Relaxed structures: Pm-3m LuPd(100) on Pm-3m HoMg(100)

5 cells of LuPd(100) on 4 of HoMg(100), with [02-1] along [010]; the film is strained by −0.9% and −0.9% in the plane and +1.1% along its normal. The learned potential PET-MAD placed the film on the substrate, for up to three pairs of terminations. DFT then relaxed up to 6 Å on each side of the interface, with the rest of the substrate held and the rest of the film rigid, and the same atoms of each slab alone.

The interface (16 Ho, 20 Lu, 16 Mg and 20 Pd atoms), relaxed in r2SCAN+rVV10:
72
Lattice="7.5273 0 0 0 7.5273 0 0 0 40.32" pbc="T T F"
Mg 1.881 1.882 6.521
Mg 5.645 1.882 6.521
Mg 1.881 5.645 6.521
Mg 5.645 5.645 6.521
Ho 3.762 0 8.495
Ho 7.525 0 8.495
Ho 3.762 3.763 8.495
Ho 7.525 3.763 8.495
Mg 1.883 1.881 10.422
Mg 5.647 1.881 10.422
Mg 1.883 5.645 10.422
Mg 5.647 5.645 10.422
Ho 0 0 12.314
Ho 3.764 0 12.314
Ho 0 3.764 12.314
Ho 3.764 3.764 12.314
Mg 1.882 1.882 14.196
Mg 5.646 1.882 14.196
Mg 1.882 5.646 14.196
Mg 5.646 5.646 14.196
Ho 7.513 0.023 16.075
Ho 3.78 3.741 16.074
Ho 0.023 3.778 16.073
Ho 3.741 7.512 16.075
Mg 5.646 1.881 17.836
Mg 1.882 5.643 17.837
Mg 1.885 1.882 18.054
Mg 5.65 5.647 18.051
Ho 4.046 0.416 20.079
Ho 7.249 3.344 20.078
Ho 3.354 4.043 20.077
Ho 0.426 7.247 20.079
Pd 1.89 1.88 21.376
Pd 6.328 0.602 22.004
Pd 4.96 3.078 21.985
Pd 0.66 4.949 21.991
Pd 3.135 6.316 21.998
Lu 5.654 5.611 23.216
Lu 4.069 1.033 23.547
Lu 7.238 2.677 23.531
Lu 2.712 4.036 23.537
Lu 1.068 7.206 23.541
Pd 6.342 0.34 25.167
Pd 4.968 3.371 25.164
Pd 0.374 4.931 25.163
Pd 3.405 6.305 25.167
Pd 1.887 1.859 25.259
Lu 4.148 1.103 26.869
Lu 7.159 2.608 26.869
Lu 2.642 4.114 26.869
Lu 5.653 5.619 26.869
Lu 1.137 7.125 26.869
Pd 6.406 0.35 28.586
Pd 1.89 1.856 28.586
Pd 4.9 3.361 28.586
Pd 0.384 4.867 28.586
Pd 3.395 6.372 28.586
Lu 4.15 1.105 30.272
Lu 7.161 2.611 30.272
Lu 2.644 4.116 30.272
Lu 5.655 5.622 30.272
Lu 1.139 7.127 30.272
Pd 6.408 0.348 32.065
Pd 1.891 1.854 32.065
Pd 4.902 3.359 32.065
Pd 0.386 4.865 32.065
Pd 3.397 6.37 32.065
Lu 4.152 1.102 33.639
Lu 7.163 2.607 33.639
Lu 2.646 4.113 33.639
Lu 5.657 5.618 33.639
Lu 1.141 7.124 33.639

The strained slab of Pm-3m LuPd(100) alone (20 Lu and 20 Pd atoms), relaxed in r2SCAN+rVV10:
40
Lattice="7.5273 0 0 0 7.5273 0 0 0 25.6" pbc="T T F"
Pd 6.402 0.349 7.051
Pd 1.886 1.854 7.051
Pd 4.897 3.36 7.051
Pd 0.38 4.865 7.051
Pd 3.392 6.371 7.051
Lu 4.144 1.102 8.453
Lu 7.155 2.607 8.453
Lu 2.639 4.112 8.453
Lu 5.65 5.618 8.453
Lu 1.133 7.123 8.453
Pd 6.402 0.349 10.2
Pd 1.886 1.855 10.2
Pd 4.897 3.36 10.2
Pd 0.381 4.866 10.2
Pd 3.392 6.371 10.2
Lu 4.144 1.103 11.885
Lu 7.155 2.608 11.885
Lu 2.639 4.114 11.885
Lu 5.649 5.619 11.885
Lu 1.133 7.125 11.885
Pd 6.402 0.35 13.602
Pd 1.886 1.856 13.602
Pd 4.897 3.361 13.602
Pd 0.38 4.867 13.602
Pd 3.391 6.372 13.602
Lu 4.146 1.105 15.288
Lu 7.157 2.611 15.288
Lu 2.641 4.116 15.288
Lu 5.652 5.621 15.288
Lu 1.135 7.127 15.288
Pd 6.404 0.348 17.082
Pd 1.887 1.854 17.082
Pd 4.898 3.359 17.082
Pd 0.382 4.864 17.082
Pd 3.393 6.37 17.082
Lu 4.148 1.102 18.656
Lu 7.159 2.607 18.656
Lu 2.643 4.113 18.656
Lu 5.653 5.618 18.656
Lu 1.137 7.124 18.656

The interface (16 Ho, 20 Lu, 16 Mg and 20 Pd atoms), relaxed in r2SCAN+rVV10:
72
Lattice="7.5273 0 0 0 7.5273 0 0 0 40.32" pbc="T T F"
Ho 3.761 0.002 6.938
Ho 7.524 0.002 6.938
Ho 3.761 3.766 6.938
Ho 7.524 3.766 6.938
Mg 1.881 1.885 8.794
Mg 5.645 1.885 8.794
Mg 1.881 5.649 8.794
Mg 5.645 5.649 8.794
Ho 3.758 0.002 10.71
Ho 7.522 0.002 10.71
Ho 3.758 3.766 10.71
Ho 7.522 3.766 10.71
Mg 1.882 1.882 12.629
Mg 5.646 1.882 12.629
Mg 1.882 5.646 12.629
Mg 5.646 5.646 12.629
Ho 0 0 14.511
Ho 3.764 0 14.511
Ho 0 3.764 14.511
Ho 3.764 3.764 14.511
Mg 1.742 5.732 16.413
Mg 5.766 5.777 16.422
Mg 1.75 1.794 16.469
Mg 5.773 1.753 16.471
Ho 3.773 3.811 17.925
Ho 3.752 7.502 18.235
Ho 7.456 3.789 18.308
Ho 0.057 7.396 19.007
Mg 2.214 2.171 19.968
Mg 5.518 2.13 20.072
Mg 5.127 5.461 20.177
Mg 1.977 5.026 20.334
Pd 2.756 7.302 20.815
Pd 7.076 4.242 21.308
Pd 0.435 1.478 21.564
Pd 5.359 0.117 21.696
Pd 3.836 3.355 21.678
Lu 0.093 6.702 22.897
Lu 3.016 0.927 23.181
Lu 6.009 2.381 23.24
Lu 1.482 3.756 23.188
Lu 4.465 5.459 23.196
Pd 5.327 0.082 24.836
Pd 0.73 1.504 24.799
Pd 3.761 3.163 24.835
Pd 6.767 4.651 24.835
Pd 2.22 6.111 24.829
Lu 3.007 0.842 26.518
Lu 6.018 2.347 26.518
Lu 1.502 3.853 26.518
Lu 4.513 5.358 26.518
Lu 7.524 6.863 26.518
Pd 5.266 0.089 28.235
Pd 0.749 1.594 28.235
Pd 3.76 3.1 28.235
Pd 6.771 4.605 28.235
Pd 2.254 6.111 28.235
Lu 3.009 0.844 29.922
Lu 6.02 2.349 29.922
Lu 1.504 3.855 29.922
Lu 4.515 5.36 29.922
Lu 7.526 6.866 29.922
Pd 5.267 0.087 31.715
Pd 0.751 1.592 31.715
Pd 3.762 3.098 31.715
Pd 6.773 4.603 31.715
Pd 2.256 6.109 31.715
Lu 3.011 0.84 33.289
Lu 6.022 2.346 33.289
Lu 1.506 3.851 33.289
Lu 4.517 5.357 33.289
Lu 0 6.862 33.289

The interface (16 Ho, 20 Lu, 16 Mg and 20 Pd atoms), relaxed in r2SCAN+rVV10:
72
Lattice="7.5273 0 0 0 7.5273 0 0 0 43.2" pbc="T T F"
Mg 1.881 1.882 7.544
Mg 5.645 1.882 7.544
Mg 1.881 5.645 7.544
Mg 5.645 5.645 7.544
Ho 3.762 0 9.518
Ho 7.525 0 9.518
Ho 3.762 3.763 9.518
Ho 7.525 3.763 9.518
Mg 1.883 1.881 11.445
Mg 5.647 1.881 11.445
Mg 1.883 5.645 11.445
Mg 5.647 5.645 11.445
Ho 0 0 13.337
Ho 3.764 0 13.337
Ho 0 3.764 13.337
Ho 3.764 3.764 13.337
Mg 1.882 1.882 15.219
Mg 5.646 1.882 15.219
Mg 1.882 5.646 15.219
Mg 5.646 5.646 15.219
Ho 0.015 0.028 17.093
Ho 3.749 3.732 17.09
Ho 7.497 3.776 17.091
Ho 3.793 7.511 17.091
Mg 1.884 1.88 18.871
Mg 5.643 5.642 18.87
Mg 1.881 5.64 18.984
Mg 5.644 1.879 19.072
Ho 3.359 0.234 21.005
Ho 0.404 3.514 21.008
Ho 4.005 4.164 21.008
Ho 7.285 7.118 21.004
Lu 1.879 5.632 23.616
Lu 0.412 1.201 23.879
Lu 3.347 2.532 23.874
Lu 6.31 4.16 23.879
Lu 4.979 7.094 23.874
Pd 2.66 0.271 25.413
Pd 1.103 3.461 25.414
Pd 4.048 4.85 25.411
Pd 7.237 6.408 25.416
Pd 5.643 1.864 25.552
Lu 0.39 1.122 27.183
Lu 3.371 2.607 27.182
Lu 6.386 4.137 27.183
Lu 1.88 5.629 27.151
Lu 4.901 7.118 27.182
Pd 2.633 0.359 28.838
Pd 5.644 1.865 28.838
Pd 1.127 3.37 28.838
Pd 4.138 4.876 28.838
Pd 7.149 6.381 28.838
Lu 0.375 1.112 30.555
Lu 3.386 2.618 30.555
Lu 6.397 4.123 30.555
Lu 1.88 5.628 30.555
Lu 4.891 7.134 30.555
Pd 2.633 0.356 32.244
Pd 5.644 1.861 32.244
Pd 1.128 3.367 32.244
Pd 4.139 4.872 32.244
Pd 7.15 6.378 32.244
Lu 0.376 1.106 34.034
Lu 3.387 2.612 34.034
Lu 6.398 4.117 34.034
Lu 1.881 5.623 34.034
Lu 4.892 7.128 34.034
Pd 2.634 0.355 35.498
Pd 5.644 1.86 35.498
Pd 1.128 3.365 35.498
Pd 4.139 4.871 35.498
Pd 7.15 6.376 35.498

The strained slab of Pm-3m LuPd(100) alone (20 Lu and 20 Pd atoms), relaxed in r2SCAN+rVV10:
40
Lattice="7.5273 0 0 0 7.5273 0 0 0 25.6" pbc="T T F"
Lu 0.372 1.099 7.002
Lu 3.382 2.605 7.002
Lu 6.394 4.109 7.003
Lu 1.876 5.615 7.004
Lu 4.887 7.121 7
Pd 2.631 0.347 8.499
Pd 5.64 1.851 8.499
Pd 1.124 3.357 8.501
Pd 4.136 4.864 8.5
Pd 7.144 6.368 8.5
Lu 0.371 1.099 10.344
Lu 3.382 2.605 10.344
Lu 6.393 4.11 10.344
Lu 1.876 5.616 10.345
Lu 4.887 7.121 10.344
Pd 2.629 0.346 12.01
Pd 5.64 1.852 12.01
Pd 1.123 3.357 12.01
Pd 4.134 4.863 12.01
Pd 7.145 6.368 12.01
Lu 0.371 1.099 13.727
Lu 3.382 2.605 13.727
Lu 6.393 4.11 13.727
Lu 1.876 5.616 13.727
Lu 4.887 7.121 13.727
Pd 2.629 0.343 15.416
Pd 5.64 1.848 15.416
Pd 1.124 3.354 15.416
Pd 4.135 4.859 15.416
Pd 7.146 6.365 15.416
Lu 0.372 1.093 17.206
Lu 3.383 2.599 17.206
Lu 6.394 4.104 17.206
Lu 1.877 5.61 17.206
Lu 4.888 7.115 17.206
Pd 2.63 0.342 18.67
Pd 5.64 1.847 18.67
Pd 1.124 3.353 18.67
Pd 4.135 4.858 18.67
Pd 7.146 6.364 18.67
